Relaxed point defects in Dy5Lu3Ir2Ga2 (F-43m)

Each is one defect in a periodic cell, named by the atoms that it adds and removes. Nearby atoms may have rearranged, and its site needn't be the most stable one. Unless it was free, the lattice is the bulk crystal's, which may come from another functional.

One Dy vacancy (Dy19Ga8Ir8Lu12, net moment 0.5 μB), relaxed in r2SCAN:
47
Lattice="6.6343 0 6.6343 0 -6.6343 -6.6343 26.5371 0 0" pbc="T T T"
Lu 3.943 -6.534 -6.514
Ir 25.694 -5.279 -5.274
Dy 14.633 -5.27 -5.245
Ir 11.812 -5.18 -5.147
Ga 4.574 -4.361 -4.261
Lu 19.959 -6.578 -4.15
Dy 23.297 -5.867 -3.4
Dy 25.921 -3.37 -3.37
Dy 12.548 -3.305 -3.262
Dy 9.92 -5.817 -3.167
Dy 7.451 -3.348 -3.167
Lu 26.613 -6.559 -2.765
Ga 15.446 -4.457 -2.151
Ga 2.337 -4.298 -2.06
Ga 4.454 -2.18 -2.063
Ir 21.334 -5.203 -1.516
Dy 18.536 -5.251 -1.369
Dy 5.288 -5.341 -1.349
Ir 11.821 -1.448 -1.337
Dy 23.2 -3.337 -0.803
Ir 8.005 -5.264 -0.701
Dy 9.938 -3.331 -0.521
Lu 28.925 -6.626 -0.107
Lu 26.546 -4.247 -0.107
Lu 19.894 -2.45 -0.039
Lu 13.254 -4.102 0.127
Lu 6.734 -2.691 0.12
Lu 9.167 -0.015 0.127
Dy 16.602 -3.301 0.753
Dy 29.903 -3.268 0.807
Dy 25.157 -1.38 1.221
Ir 27.893 -0.843 1.36
Ir 14.723 -1.456 1.488
Dy 11.928 -1.341 1.511
Ga 24.375 -4.401 2.152
Ga 22.136 -2.162 2.152
Ga 8.907 -2.06 2.373
Lu 6.556 -0.078 2.403
Dy 27.304 -3.24 3.234
Dy 29.802 -0.616 3.264
Dy 16.598 -0.721 3.373
Lu 13.259 -0.009 4.338
Ga 24.355 -2.182 4.355
Ir 31.709 -1.462 5.087
Dy 21.287 -1.367 5.265
Dy 7.928 -1.346 5.286
Lu 24.087 -0.008 6.596

One Lu vacancy (Dy20Ga8Ir8Lu11), relaxed in r2SCAN:
47
Lattice="6.6343 0 6.6343 0 -6.6343 -6.6343 26.5371 0 0" pbc="T T T"
Ir 11.803 -5.202 -5.183
Dy 14.631 -5.243 -5.231
Ga 4.455 -4.366 -4.361
Lu 6.658 -6.63 -4.151
Lu 19.882 -6.632 -4.166
Dy 23.209 -5.9 -3.343
Dy 12.56 -3.325 -3.309
Dy 20.599 -3.341 -3.293
Dy 25.897 -3.318 -3.317
Dy 9.995 -5.961 -3.245
Lu 26.554 -6.63 -2.534
Ga 4.455 -2.273 -2.268
Ga 2.233 -4.405 -2.229
Ga 15.454 -4.449 -2.185
Ir 7.98 -5.133 -1.502
Dy 5.226 -5.268 -1.366
Dy 18.528 -5.27 -1.364
Ir 21.359 -5.222 -1.413
Ir 11.803 -1.451 -1.432
Dy 14.631 -1.404 -1.391
Dy 9.995 -3.39 -0.674
Dy 23.209 -3.291 -0.734
Lu 24.024 -6.619 -0.015
Lu 28.951 -6.598 -0.036
Lu 13.233 -4.236 0.026
Lu 26.554 -4.101 -0.005
Lu 6.658 -2.484 -0.004
Lu 19.882 -2.469 -0.002
Lu 9.128 -0.035 0.035
Dy 16.572 -3.328 0.711
Dy 29.905 -3.253 0.69
Dy 8.08 -5.315 1.31
Ir 31.775 -5.172 1.446
Dy 11.92 -1.38 1.38
Ir 14.743 -1.406 1.406
Dy 25.104 -1.356 1.356
Ir 27.865 -1.504 1.504
Ga 24.333 -4.423 2.209
Ga 8.863 -2.241 2.241
Ga 22.095 -2.183 2.183
Dy 13.996 -3.293 3.293
Dy 16.572 -0.711 3.328
Dy 29.905 -0.69 3.253
Lu 13.233 -0.026 4.236
Ga 24.333 -2.209 4.423
Ir 31.775 -1.446 5.172
Dy 8.08 -1.31 5.315

One Ir vacancy (Dy20Ga8Ir7Lu12), relaxed in r2SCAN:
47
Lattice="6.6343 0 6.6343 0 -6.6343 -6.6343 26.5371 0 0" pbc="T T T"
Lu 9.028 -6.598 -6.561
Dy 1.409 -5.225 -5.224
Ga 17.711 -4.449 -4.43
Lu 19.962 -6.575 -4.261
Dy 9.961 -5.859 -3.315
Dy 23.223 -5.916 -3.308
Dy 20.622 -3.314 -3.308
Lu 13.279 -6.624 -2.505
Ga 15.467 -4.436 -2.177
Ga 28.751 -4.421 -2.199
Ga 17.675 -2.228 -2.184
Dy 18.496 -5.299 -1.398
Ir 21.282 -5.255 -1.441
Dy 5.262 -5.235 -1.38
Ir 8.094 -5.175 -1.369
Dy 14.604 -1.407 -1.398
Dy 9.957 -3.312 -0.771
Dy 23.216 -3.321 -0.745
Lu 10.785 -6.619 -0.006
Lu 26.537 -4.128 -0.029
Lu 6.65 -2.484 -0.006
Lu 19.893 -2.502 0.004
Lu 17.401 -0.01 0.004
Lu 13.305 -4.241 0.073
Dy 29.852 -3.319 0.737
Dy 16.597 -3.306 0.752
Ir 18.511 -5.22 1.411
Dy 21.304 -5.233 1.393
Ir 31.756 -5.205 1.427
Dy 11.873 -1.395 1.361
Ir 14.683 -1.392 1.411
Dy 25.156 -1.381 1.384
Ir 27.966 -1.415 1.427
Ga 11.092 -4.409 2.202
Ga 8.86 -2.177 2.202
Ga 22.088 -2.191 2.205
Lu 6.618 -0.017 2.524
Dy 14.044 -3.308 3.319
Dy 19.134 -3.326 3.304
Dy 32.439 -3.318 3.313
Dy 16.577 -0.768 3.304
Dy 29.854 -0.732 3.313
Lu 26.536 -0.001 4.155
Ga 11.094 -2.175 4.415
Ir 31.747 -1.424 5.207
Dy 8.033 -1.373 5.254
Lu 29.043 0 6.605

One Ga vacancy (Dy20Ga7Ir8Lu12), relaxed in r2SCAN:
47
Lattice="6.6343 0 6.6343 0 -6.6343 -6.6343 26.5371 0 0" pbc="T T T"
Lu 17.427 -6.63 -6.622
Dy 1.362 -5.273 -5.249
Ir 11.866 -5.214 -5.171
Ga 4.428 -4.499 -4.489
Ga 17.716 -4.434 -4.429
Lu 19.914 -6.623 -4.143
Dy 23.216 -5.911 -3.322
Dy 9.946 -5.832 -3.321
Dy 7.436 -3.323 -3.321
Lu 13.328 -6.575 -2.482
Ga 28.677 -4.495 -2.221
Ga 15.482 -4.421 -2.181
Ga 17.693 -2.21 -2.195
Dy 5.25 -5.279 -1.412
Dy 18.527 -5.257 -1.353
Ir 8.062 -5.207 -1.421
Ir 21.331 -5.206 -1.43
Ir 11.841 -1.427 -1.393
Dy 14.646 -1.376 -1.353
Dy 9.953 -3.316 -0.712
Dy 23.217 -3.32 -0.736
Lu 10.787 -6.612 0.015
Lu 29.013 -6.62 -0.02
Lu 13.25 -4.158 0.026
Lu 26.552 -4.159 -0.02
Lu 6.656 -2.481 0.015
Lu 19.907 -2.476 0.012
Lu 9.111 -0.018 0.026
Dy 16.584 -3.318 0.743
Dy 29.841 -3.33 0.773
Dy 21.309 -5.228 1.386
Ir 31.724 -5.202 1.394
Dy 11.88 -1.389 1.391
Dy 25.157 -1.38 1.367
Ir 27.969 -1.447 1.394
Ir 14.689 -1.403 1.464
Ga 8.769 -2.207 2.146
Ga 22.103 -2.187 2.206
Lu 6.627 -0.007 2.45
Dy 19.18 -3.302 3.33
Dy 27.26 -3.321 3.313
Dy 32.436 -3.329 3.303
Dy 16.601 -0.723 3.33
Dy 29.843 -0.735 3.303
Lu 26.52 -0.018 4.165
Dy 7.989 -1.385 5.222
Ir 31.741 -1.43 5.191
